Relaxed crystal structures

CsB2C12 (P6/m), relaxed in r2SCAN:
{"group": "P6/m", "cell": {"a": 6.676, "c": 6.213}, "sites": [["Cs", "1b", 0, 0, 0.5], ["B", "2c", "1/3", "2/3", 0], ["C", "6j", 0.2327, 0.038, 0], ["C", "6j", 0.4699, 0.0873, 0]]}

BaB2C16 (Cmmm), relaxed in r2SCAN:
{"group": "Cmmm", "cell": {"a": 7.534, "b": 13.057, "c": 5.334}, "sites": [["Ba", "2d", 0, 0, 0.5], ["B", "4i", 0, 0.112, 0], ["C", "4i", 0, 0.2269, 0], ["C", "4i", 0, 0.4442, 0], ["C", "8p", 0.1746, 0.0546, 0], ["C", "8p", 0.1665, 0.2791, 0], ["C", "8p", 0.1641, 0.3891, 0]]}

BaB2C16 (C2/m), relaxed in r2SCAN:
{"group": "C2/m", "cell": {"a": 13.058, "b": 7.519, "c": 6.998, "beta": 131.9}, "sites": [["Ba", "2d", 0.5, 0, 0.5], ["B", "4i", 0.212, 0, -0.0274], ["C", "4i", 0.1037, 0, -0.0089], ["C", "4i", 0.4423, 0, -0.0058], ["C", "8j", 0.0534, 0.166, -0.0023], ["C", "8j", 0.2748, 0.1707, -0.0125], ["C", "8j", 0.3874, 0.1691, -0.0061]]}

CaB2C16 (Cmmm), relaxed in r2SCAN:
{"group": "Cmmm", "cell": {"a": 7.528, "b": 13.066, "c": 4.498}, "sites": [["Ca", "2d", 0, 0, 0.5], ["B", "4i", 0, 0.1128, 0], ["C", "4i", 0, 0.2274, 0], ["C", "4i", 0, 0.4442, 0], ["C", "8p", 0.1746, 0.0548, 0], ["C", "8p", 0.1664, 0.2792, 0], ["C", "8p", 0.1637, 0.3889, 0]]}

CaB2C16 (C2/m), relaxed in r2SCAN:
{"group": "C2/m", "cell": {"a": 13.065, "b": 7.523, "c": 6.305, "beta": 135.36}, "sites": [["Ca", "2d", 0.5, 0, 0.5], ["B", "4i", 0.213, 0, -0.0252], ["C", "4i", 0.1039, 0, -0.0083], ["C", "4i", 0.4425, 0, -0.0055], ["C", "8j", 0.0532, 0.1657, -0.0024], ["C", "8j", 0.276, 0.1705, -0.0097], ["C", "8j", 0.3879, 0.1693, -0.005]]}

CaB2C14 (Cmm2), relaxed in r2SCAN:
{"group": "Cmm2", "cell": {"a": 10.071, "b": 8.709, "c": 4.367}, "sites": [["Ca", "2a", 0, 0, -0.0286], ["B", "4e", 0, 0.261, 0.3298], ["C", "4e", 0, 0.2582, 0.6737], ["C", "8f", 0.1293, 0.2557, 0.157], ["C", "8f", 0.1273, 0.2574, 0.8289], ["C", "4c", 0.25, 0.25, 0.3241], ["C", "4c", 0.25, 0.25, 0.6558]]}

CaB2C14 (Fmm2), relaxed in r2SCAN:
{"group": "Fmm2", "cell": {"a": 10.076, "b": 8.906, "c": 8.725}, "sites": [["Ca", "4a", 0, 0, -0.0075], ["B", "8c", 0, 0.2583, 0.165], ["C", "8c", 0, 0.2505, 0.8368], ["C", "16e", 0.1293, 0.2535, 0.0785], ["C", "16e", 0.1272, 0.2533, 0.9144], ["C", "8b", 0.25, 0.25, 0.1621], ["C", "8b", 0.25, 0.25, 0.328]]}

CaB2C16 (Cm), relaxed in r2SCAN:
{"group": "Cm", "cell": {"a": 13.055, "b": 7.533, "c": 6.158, "beta": 133.67}, "sites": [["Ca", "2a", 0.4992, 0, 0.5007], ["B", "2a", 0.2162, 0, -0.0165], ["B", "2a", 0.5622, 0, 0.0209], ["C", "2a", 0.105, 0, -0.0051], ["C", "2a", 0.4406, 0, 0.0003], ["C", "2a", 0.7793, 0, 0.0044], ["C", "2a", 0.8892, 0, -0.0009], ["C", "4b", 0.0544, 0.1642, -0.0011], ["C", "4b", 0.9445, 0.166, -0.0008], ["C", "4b", 0.2775, 0.1723, -0.0073], ["C", "4b", 0.3864, 0.1691, -0.0063], ["C", "4b", 0.6154, 0.1727, 0.0074], ["C", "4b", 0.725, 0.1667, 0.0055]]}

CaB2C16 (Cm), no spin, relaxed in r2SCAN:
{"group": "Cm", "cell": {"a": 13.064, "b": 7.525, "c": 6.347, "beta": 135.46}, "sites": [["Ca", "2a", 0.5002, 0, 0.5086], ["C", "2a", 0.2195, 0, -0.0098], ["C", "2a", 0.5542, 0, 0.0048], ["C", "2a", 0.1095, 0, -0.0029], ["C", "2a", 0.4418, 0, -0.0062], ["C", "2a", 0.7864, 0, 0.011], ["C", "2a", 0.8911, 0, 0.0012], ["C", "4b", 0.0535, 0.1663, -0.0017], ["C", "4b", 0.9445, 0.166, -0.0009], ["C", "4b", 0.278, 0.1614, -0.004], ["C", "4b", 0.3874, 0.1657, -0.0059], ["C", "4b", 0.6085, 0.1666, 0.0052], ["B", "4b", 0.7291, 0.1678, 0.0184]]}

CaB2C14 (Imm2), relaxed in r2SCAN:
{"group": "Imm2", "cell": {"a": 5.037, "b": 8.78, "c": 8.727}, "sites": [["Ca", "2a", 0, 0, -0.0012], ["B", "4d", 0, 0.2613, 0.1673], ["C", "4d", 0, 0.2502, 0.3373], ["C", "4d", 0, 0.2529, 0.8327], ["C", "4d", 0, 0.2472, 0.6647], ["C", "8e", 0.2564, 0.2569, 0.0813], ["C", "8e", 0.2535, 0.2561, 0.9171]]}

CaB2C14 (Cmmm), relaxed in r2SCAN:
{"group": "Cmmm", "cell": {"a": 10.065, "b": 8.735, "c": 4.495}, "sites": [["Ca", "2d", 0, 0, 0.5], ["B", "4i", 0, 0.1688, 0], ["C", "4i", 0, 0.3404, 0], ["C", "8p", 0.1319, 0.0825, 0], ["C", "8p", 0.1242, 0.4178, 0], ["C", "8p", 0.253, 0.1674, 0]]}

CaB2C14 (Pm), relaxed in r2SCAN:
{"group": "Pm", "cell": {"a": 4.367, "b": 5.041, "c": 8.1, "beta": 100.58}, "sites": [["Ca", "1a", 0.9739, 0, 0.0001], ["B", "1a", 0.4265, 0, 0.2843], ["C", "1a", 0.7692, 0, 0.2808], ["C", "2c", 0.2519, 0.2587, 0.2798], ["C", "2c", 0.9247, 0.2545, 0.2821], ["C", "1b", 0.4186, 0.5, 0.2782], ["C", "1b", 0.7508, 0.5, 0.2794], ["B", "1a", 0.2332, 0, 0.7157], ["C", "1a", 0.5781, 0, 0.7187], ["C", "2c", 0.0617, 0.2587, 0.7198], ["C", "2c", 0.733, 0.2545, 0.7176], ["C", "1b", 0.2294, 0.5, 0.7213], ["C", "1b", 0.5608, 0.5, 0.7202]]}
